Relaxed structures from a DFT study of the reaction AlCl3 → AlCl2* + Cl* (dissociative adsorption) on bare Ir(111)

They can include metastable forms and reference structures, such as a clean host or a free molecule. Learned potentials proposed many of the starting structures, and made any amorphous part.

A slab (AlCl3Ir64), relaxed in r2SCAN+rVV10 with the first 32 atoms held:
68
Lattice="10.8437 0 0 -5.4218 9.3909 0 0 0 22.5" pbc="T T F"
Ir 0 1.565 6
Ir 2.711 1.565 6
Ir 5.422 1.565 6
Ir 8.133 1.565 6
Ir -1.355 3.913 6
Ir 1.355 3.913 6
Ir 4.066 3.913 6
Ir 6.777 3.913 6
Ir -2.711 6.261 6
Ir 0 6.261 6
Ir 2.711 6.261 6
Ir 5.422 6.261 6
Ir -4.066 8.608 6
Ir -1.355 8.608 6
Ir 1.355 8.608 6
Ir 4.066 8.608 6
Ir 1.355 0.783 8.213
Ir 4.066 0.783 8.213
Ir 6.777 0.783 8.213
Ir 9.488 0.783 8.213
Ir 0 3.13 8.213
Ir 2.711 3.13 8.213
Ir 5.422 3.13 8.213
Ir 8.133 3.13 8.213
Ir -1.356 5.478 8.213
Ir 1.355 5.478 8.213
Ir 4.066 5.478 8.213
Ir 6.777 5.478 8.213
Ir -2.711 7.826 8.213
Ir 0 7.826 8.213
Ir 2.711 7.826 8.213
Ir 5.422 7.826 8.213
Ir 0 0.007 10.385
Ir 5.416 0.006 10.385
Ir 8.129 0.002 10.385
Ir -1.35 2.349 10.39
Ir 6.766 2.348 10.389
Ir 1.361 2.356 10.418
Ir 4.056 2.356 10.417
Ir 0.007 4.692 10.402
Ir 5.41 4.693 10.403
Ir 8.13 4.699 10.382
Ir 1.355 7.04 10.385
Ir 4.061 7.04 10.386
Ir -4.071 7.053 10.389
Ir -1.359 7.052 10.388
Ir -2.714 9.388 10.373
Ir 2.709 4.68 10.451
Ir -0.021 1.543 12.565
Ir 2.711 1.541 12.61
Ir 5.443 1.543 12.565
Ir 8.132 1.565 12.564
Ir -1.381 3.918 12.553
Ir 1.317 3.93 12.641
Ir 4.106 3.931 12.643
Ir 6.803 3.916 12.553
Ir -2.71 6.264 12.564
Ir -0.011 6.286 12.557
Ir 2.711 6.3 12.563
Ir 5.432 6.287 12.557
Ir -4.064 8.609 12.564
Ir -1.358 8.61 12.564
Ir 1.357 8.61 12.564
Ir 4.064 8.611 12.564
Al 2.711 2.352 14.905
Cl 1.044 3.85 15.089
Cl 4.375 3.853 15.09
Cl 2.713 1.049 16.546

A slab (AlCl3Ir64), relaxed in r2SCAN+rVV10 with the first 32 atoms held:
68
Lattice="10.8437 0 0 -5.4218 9.3909 0 0 0 22.5" pbc="T T F"
Ir 0 1.565 6
Ir 2.711 1.565 6
Ir 5.422 1.565 6
Ir 8.133 1.565 6
Ir -1.355 3.913 6
Ir 1.355 3.913 6
Ir 4.066 3.913 6
Ir 6.777 3.913 6
Ir -2.711 6.261 6
Ir 0 6.261 6
Ir 2.711 6.261 6
Ir 5.422 6.261 6
Ir -4.066 8.608 6
Ir -1.355 8.608 6
Ir 1.355 8.608 6
Ir 4.066 8.608 6
Ir 1.355 0.783 8.213
Ir 4.066 0.783 8.213
Ir 6.777 0.783 8.213
Ir 9.488 0.783 8.213
Ir 0 3.13 8.213
Ir 2.711 3.13 8.213
Ir 5.422 3.13 8.213
Ir 8.133 3.13 8.213
Ir -1.356 5.478 8.213
Ir 1.355 5.478 8.213
Ir 4.066 5.478 8.213
Ir 6.777 5.478 8.213
Ir -2.711 7.826 8.213
Ir 0 7.826 8.213
Ir 2.711 7.826 8.213
Ir 5.422 7.826 8.213
Ir 0 0.011 10.404
Ir 2.702 0.004 10.38
Ir 5.414 0.004 10.387
Ir 8.131 0.005 10.385
Ir -1.343 2.345 10.414
Ir 6.769 2.349 10.389
Ir 4.058 2.353 10.38
Ir -2.711 4.695 10.386
Ir 0.008 4.686 10.415
Ir 2.701 4.689 10.403
Ir 5.412 4.692 10.387
Ir 1.35 7.042 10.385
Ir 4.062 7.045 10.382
Ir -4.069 7.053 10.387
Ir -1.36 7.05 10.389
Ir 1.352 2.349 10.455
Ir -0.038 1.543 12.645
Ir 2.737 1.55 12.617
Ir 5.419 1.562 12.566
Ir 8.104 1.566 12.558
Ir -1.386 3.931 12.56
Ir 4.096 3.915 12.558
Ir 6.776 3.918 12.566
Ir 1.357 3.958 12.646
Ir -2.716 6.259 12.566
Ir -0.016 6.285 12.559
Ir 2.718 6.286 12.552
Ir 5.423 6.26 12.562
Ir -4.054 8.581 12.558
Ir -1.354 8.612 12.566
Ir 1.351 8.611 12.563
Ir 4.048 8.589 12.552
Al 2.011 1.966 14.902
Cl -0.119 1.274 15.091
Cl 1.55 4.158 15.093
Cl 3.134 1.315 16.548

A slab (AlCl3Ir64), relaxed in r2SCAN+rVV10 with the first 32 atoms held:
68
Lattice="10.8437 0 0 -5.4218 9.3909 0 0 0 22.5" pbc="T T F"
Ir 0 1.565 6
Ir 2.711 1.565 6
Ir 5.422 1.565 6
Ir 8.133 1.565 6
Ir -1.355 3.913 6
Ir 1.355 3.913 6
Ir 4.066 3.913 6
Ir 6.777 3.913 6
Ir -2.711 6.261 6
Ir 0 6.261 6
Ir 2.711 6.261 6
Ir 5.422 6.261 6
Ir -4.066 8.608 6
Ir -1.355 8.608 6
Ir 1.355 8.608 6
Ir 4.066 8.608 6
Ir 1.355 0.783 8.213
Ir 4.066 0.783 8.213
Ir 6.777 0.783 8.213
Ir 9.488 0.783 8.213
Ir 0 3.13 8.213
Ir 2.711 3.13 8.213
Ir 5.422 3.13 8.213
Ir 8.133 3.13 8.213
Ir -1.356 5.478 8.213
Ir 1.355 5.478 8.213
Ir 4.066 5.478 8.213
Ir 6.777 5.478 8.213
Ir -2.711 7.826 8.213
Ir 0 7.826 8.213
Ir 2.711 7.826 8.213
Ir 5.422 7.826 8.213
Ir 2.707 0.001 10.381
Ir 6.774 2.35 10.385
Ir -1.356 2.354 10.386
Ir 1.352 2.359 10.403
Ir 4.06 2.357 10.389
Ir -2.709 4.697 10.385
Ir 2.699 4.7 10.417
Ir 5.413 4.697 10.385
Ir -1.35 7.04 10.402
Ir 1.351 7.034 10.418
Ir 4.066 7.047 10.372
Ir 6.767 7.041 10.388
Ir 0.002 9.385 10.389
Ir 2.705 9.387 10.385
Ir 5.412 9.39 10.389
Ir 0.012 4.706 10.451
Ir -0.018 1.543 12.557
Ir 2.72 1.541 12.553
Ir 5.421 1.565 12.564
Ir 8.129 1.566 12.564
Ir -1.389 3.895 12.562
Ir 1.36 3.87 12.643
Ir 4.097 3.905 12.565
Ir 6.776 3.91 12.564
Ir -2.739 6.257 12.557
Ir -0.034 6.285 12.641
Ir 2.732 6.273 12.611
Ir 5.419 6.262 12.563
Ir -4.07 8.606 12.565
Ir -1.373 8.628 12.552
Ir 1.363 8.638 12.565
Ir 4.067 8.606 12.563
Al 2.026 5.865 14.905
Cl 1.559 3.674 15.091
Cl -0.103 6.559 15.09
Cl 3.154 6.515 16.547

A slab (AlCl3Ir64), relaxed in r2SCAN+rVV10 with the first 32 atoms held:
68
Lattice="10.8437 0 0 -5.4218 9.3909 0 0 0 22.5" pbc="T T F"
Ir 0 1.565 6
Ir 2.711 1.565 6
Ir 5.422 1.565 6
Ir 8.133 1.565 6
Ir -1.356 3.913 6
Ir 1.356 3.913 6
Ir 4.066 3.913 6
Ir 6.777 3.913 6
Ir -2.711 6.261 6
Ir 0 6.261 6
Ir 2.711 6.261 6
Ir 5.422 6.261 6
Ir -4.066 8.608 6
Ir -1.356 8.608 6
Ir 1.356 8.608 6
Ir 4.066 8.608 6
Ir 1.356 0.783 8.214
Ir 4.066 0.783 8.214
Ir 6.777 0.783 8.214
Ir 9.488 0.783 8.214
Ir 0 3.13 8.214
Ir 2.711 3.13 8.214
Ir 5.422 3.13 8.214
Ir 8.133 3.13 8.214
Ir -1.356 5.478 8.214
Ir 1.356 5.478 8.214
Ir 4.066 5.478 8.214
Ir 6.777 5.478 8.214
Ir -2.711 7.826 8.214
Ir 0 7.826 8.214
Ir 2.711 7.826 8.214
Ir 5.422 7.826 8.214
Ir 2.708 0.005 10.387
Ir 10.838 -0.001 10.39
Ir -1.354 2.349 10.386
Ir 6.77 2.349 10.385
Ir 1.358 2.365 10.416
Ir 4.059 2.364 10.415
Ir 0.006 4.695 10.402
Ir 5.41 4.695 10.402
Ir 8.129 4.697 10.382
Ir -1.35 7.042 10.387
Ir 1.352 7.039 10.38
Ir 4.064 7.039 10.38
Ir 6.765 7.043 10.387
Ir 0.001 9.389 10.39
Ir 2.708 9.387 10.387
Ir 2.709 4.695 10.454
Ir -0.015 1.541 12.561
Ir 2.71 1.53 12.562
Ir 5.436 1.541 12.56
Ir 8.132 1.561 12.563
Ir -1.382 3.909 12.552
Ir 1.317 3.891 12.645
Ir 4.105 3.891 12.645
Ir 6.803 3.908 12.553
Ir -2.711 6.261 12.563
Ir -0.017 6.286 12.556
Ir 2.711 6.29 12.615
Ir 5.438 6.287 12.557
Ir -4.062 8.604 12.567
Ir -1.359 8.604 12.566
Ir 1.359 8.607 12.567
Ir 4.062 8.607 12.567
Al 2.707 5.457 14.902
Cl 1.042 3.961 15.091
Cl 4.377 3.967 15.093
Cl 2.703 6.758 16.545

A slab (AlCl3Ir64), relaxed in r2SCAN+rVV10 with the first 32 atoms held:
68
Lattice="10.8437 0 0 -5.4218 9.3909 0 0 0 22.5" pbc="T T F"
Ir 0 1.565 6
Ir 2.711 1.565 6
Ir 5.422 1.565 6
Ir 8.133 1.565 6
Ir -1.355 3.913 6
Ir 1.355 3.913 6
Ir 4.066 3.913 6
Ir 6.777 3.913 6
Ir -2.711 6.261 6
Ir 0 6.261 6
Ir 2.711 6.261 6
Ir 5.422 6.261 6
Ir -4.066 8.608 6
Ir -1.355 8.608 6
Ir 1.355 8.608 6
Ir 4.066 8.608 6
Ir 1.355 0.783 8.213
Ir 4.066 0.783 8.213
Ir 6.777 0.783 8.213
Ir 9.488 0.783 8.213
Ir 0 3.13 8.213
Ir 2.711 3.13 8.213
Ir 5.422 3.13 8.213
Ir 8.133 3.13 8.213
Ir -1.356 5.478 8.213
Ir 1.355 5.478 8.213
Ir 4.066 5.478 8.213
Ir 6.777 5.478 8.213
Ir -2.711 7.826 8.213
Ir 0 7.826 8.213
Ir 2.711 7.826 8.213
Ir 5.422 7.826 8.213
Ir 2.71 0.006 10.39
Ir 5.419 0.001 10.393
Ir 10.839 0.001 10.388
Ir 6.748 2.338 10.421
Ir -1.356 2.351 10.381
Ir 1.376 2.353 10.444
Ir 4.059 2.353 10.386
Ir 0.012 4.692 10.409
Ir 2.713 4.701 10.427
Ir 5.417 4.704 10.379
Ir 8.126 4.696 10.385
Ir 1.35 7.037 10.375
Ir 4.065 7.041 10.382
Ir 6.764 7.04 10.39
Ir -1.356 7.069 10.423
Ir 2.708 9.389 10.384
Ir -0.024 1.553 12.562
Ir 2.682 1.564 12.58
Ir 5.463 1.587 12.593
Ir 8.143 1.565 12.563
Ir -1.375 3.909 12.558
Ir 4.106 3.914 12.594
Ir 6.791 3.92 12.567
Ir -2.717 6.248 12.566
Ir -0.006 6.267 12.558
Ir 2.706 6.312 12.611
Ir 5.436 6.267 12.576
Ir -4.098 8.589 12.559
Ir -1.357 8.557 12.596
Ir 1.387 8.593 12.561
Ir 4.066 8.616 12.567
Ir 1.323 3.907 12.655
Cl 4.063 0.751 14.491
Al 3.269 5.02 14.642
Cl 1.376 3.929 15.146
Cl 4.266 5.576 16.395

A slab (AlCl3Ir64), relaxed in r2SCAN+rVV10 with the first 32 atoms held:
68
Lattice="10.8437 0 0 -5.4218 9.3909 0 0 0 22.5" pbc="T T F"
Ir 0 1.565 6
Ir 2.711 1.565 6
Ir 5.422 1.565 6
Ir 8.133 1.565 6
Ir -1.355 3.913 6
Ir 1.355 3.913 6
Ir 4.066 3.913 6
Ir 6.777 3.913 6
Ir -2.711 6.261 6
Ir 0 6.261 6
Ir 2.711 6.261 6
Ir 5.422 6.261 6
Ir -4.066 8.608 6
Ir -1.355 8.608 6
Ir 1.355 8.608 6
Ir 4.066 8.608 6
Ir 1.355 0.783 8.213
Ir 4.066 0.783 8.213
Ir 6.777 0.783 8.213
Ir 9.488 0.783 8.213
Ir 0 3.13 8.213
Ir 2.711 3.13 8.213
Ir 5.422 3.13 8.213
Ir 8.133 3.13 8.213
Ir -1.356 5.478 8.213
Ir 1.355 5.478 8.213
Ir 4.066 5.478 8.213
Ir 6.777 5.478 8.213
Ir -2.711 7.826 8.213
Ir 0 7.826 8.213
Ir 2.711 7.826 8.213
Ir 5.422 7.826 8.213
Ir 2.708 0.006 10.386
Ir 5.42 0.003 10.387
Ir 8.135 0.009 10.39
Ir 1.362 2.345 10.449
Ir 4.058 2.348 10.392
Ir 6.761 2.336 10.429
Ir -1.348 2.356 10.4
Ir -0.001 4.685 10.409
Ir 2.699 4.691 10.409
Ir 5.424 4.697 10.388
Ir 8.124 4.697 10.364
Ir 1.351 7.039 10.389
Ir 4.064 7.049 10.388
Ir 6.774 7.046 10.391
Ir -1.357 7.069 10.419
Ir 5.417 9.386 10.366
Ir -0.006 1.525 12.608
Ir 2.693 1.569 12.584
Ir 5.465 1.589 12.595
Ir 8.135 1.557 12.586
Ir -1.384 3.942 12.603
Ir 1.377 3.937 12.647
Ir 6.786 3.931 12.565
Ir 4.089 3.951 12.555
Ir -2.714 6.249 12.563
Ir 0.002 6.273 12.563
Ir 2.723 6.278 12.561
Ir 5.429 6.262 12.568
Ir -4.097 8.592 12.557
Ir -1.354 8.561 12.59
Ir 1.389 8.593 12.56
Ir 4.071 8.605 12.565
Cl 4.063 0.781 14.485
Al -0.547 2.822 14.645
Cl 1.344 3.92 15.144
Cl 9.311 2.251 16.399

A slab (AlCl3Ir64), relaxed in r2SCAN+rVV10 with the first 32 atoms held:
68
Lattice="10.8437 0 0 -5.4218 9.3909 0 0 0 22.5" pbc="T T F"
Ir 0 1.565 6
Ir 2.711 1.565 6
Ir 5.422 1.565 6
Ir 8.133 1.565 6
Ir -1.355 3.913 6
Ir 1.355 3.913 6
Ir 4.066 3.913 6
Ir 6.777 3.913 6
Ir -2.711 6.261 6
Ir 0 6.261 6
Ir 2.711 6.261 6
Ir 5.422 6.261 6
Ir -4.066 8.608 6
Ir -1.355 8.608 6
Ir 1.355 8.608 6
Ir 4.066 8.608 6
Ir 1.355 0.783 8.213
Ir 4.066 0.783 8.213
Ir 6.777 0.783 8.213
Ir 9.488 0.783 8.213
Ir 0 3.13 8.213
Ir 2.711 3.13 8.213
Ir 5.422 3.13 8.213
Ir 8.133 3.13 8.213
Ir -1.356 5.478 8.213
Ir 1.355 5.478 8.213
Ir 4.066 5.478 8.213
Ir 6.777 5.478 8.213
Ir -2.711 7.826 8.213
Ir 0 7.826 8.213
Ir 2.711 7.826 8.213
Ir 5.422 7.826 8.213
Ir -0.001 0.008 10.386
Ir 2.709 0.012 10.41
Ir 5.416 0.007 10.388
Ir 8.13 0 10.383
Ir 1.366 2.348 10.411
Ir 6.771 2.35 10.384
Ir -1.357 2.376 10.418
Ir 4.054 2.353 10.413
Ir -0.004 4.699 10.375
Ir 2.712 4.685 10.403
Ir 5.425 4.702 10.366
Ir 8.13 4.697 10.393
Ir -4.051 7.03 10.423
Ir -1.357 7.04 10.389
Ir 1.335 7.024 10.427
Ir 4.058 7.038 10.388
Ir -0.02 1.544 12.564
Ir 5.446 1.555 12.567
Ir 8.127 1.552 12.562
Ir -1.358 3.867 12.591
Ir 1.347 3.91 12.586
Ir 4.102 3.93 12.612
Ir 6.745 3.893 12.558
Ir -2.753 6.282 12.592
Ir 0.034 6.281 12.591
Ir 2.724 6.277 12.584
Ir 5.414 6.261 12.563
Ir -4.09 8.602 12.561
Ir -1.343 8.628 12.554
Ir 1.365 8.617 12.567
Ir 4.064 8.606 12.564
Ir 2.707 1.534 12.652
Cl -1.369 5.489 14.485
Al 2.705 3.755 14.645
Cl 2.716 1.577 15.155
Cl 2.628 4.926 16.379

A slab (AlCl3Ir64), relaxed in r2SCAN+rVV10 with the first 32 atoms held:
68
Lattice="10.8437 0 0 -5.4218 9.3909 0 0 0 22.5" pbc="T T F"
Ir 0 1.565 6
Ir 2.711 1.565 6
Ir 5.422 1.565 6
Ir 8.133 1.565 6
Ir -1.356 3.913 6
Ir 1.356 3.913 6
Ir 4.066 3.913 6
Ir 6.777 3.913 6
Ir -2.711 6.261 6
Ir 0 6.261 6
Ir 2.711 6.261 6
Ir 5.422 6.261 6
Ir -4.066 8.608 6
Ir -1.356 8.608 6
Ir 1.356 8.608 6
Ir 4.066 8.608 6
Ir 1.356 0.783 8.214
Ir 4.066 0.783 8.214
Ir 6.777 0.783 8.214
Ir 9.488 0.783 8.214
Ir 0 3.13 8.214
Ir 2.711 3.13 8.214
Ir 5.422 3.13 8.214
Ir 8.133 3.13 8.214
Ir -1.356 5.478 8.214
Ir 1.356 5.478 8.214
Ir 4.066 5.478 8.214
Ir 6.777 5.478 8.214
Ir -2.711 7.826 8.214
Ir 0 7.826 8.214
Ir 2.711 7.826 8.214
Ir 5.422 7.826 8.214
Ir 2.708 0.002 10.389
Ir 5.419 0.003 10.39
Ir 8.13 0 10.385
Ir 10.84 -0.001 10.389
Ir -1.335 2.338 10.419
Ir 4.033 2.337 10.414
Ir 1.356 2.361 10.417
Ir 6.77 2.35 10.381
Ir 0.011 4.696 10.41
Ir 2.713 4.701 10.428
Ir 5.415 4.702 10.38
Ir 8.126 4.697 10.384
Ir -1.354 7.043 10.386
Ir 1.348 7.039 10.376
Ir 4.065 7.04 10.381
Ir 6.762 7.065 10.427
Ir -0.052 1.577 12.587
Ir 2.76 1.565 12.587
Ir 5.438 1.569 12.566
Ir 8.117 1.569 12.563
Ir -1.384 3.922 12.56
Ir 1.331 3.933 12.649
Ir 4.118 3.893 12.608
Ir 6.783 3.909 12.563
Ir -2.704 6.249 12.566
Ir -0.012 6.281 12.558
Ir 2.706 6.318 12.605
Ir 5.429 6.257 12.574
Ir -4.064 8.559 12.592
Ir -1.324 8.591 12.56
Ir 1.355 8.613 12.566
Ir 4.033 8.601 12.559
Cl 1.36 0.719 14.477
Al 3.267 5.028 14.637
Cl 1.329 4.028 15.14
Cl 4.268 5.589 16.388
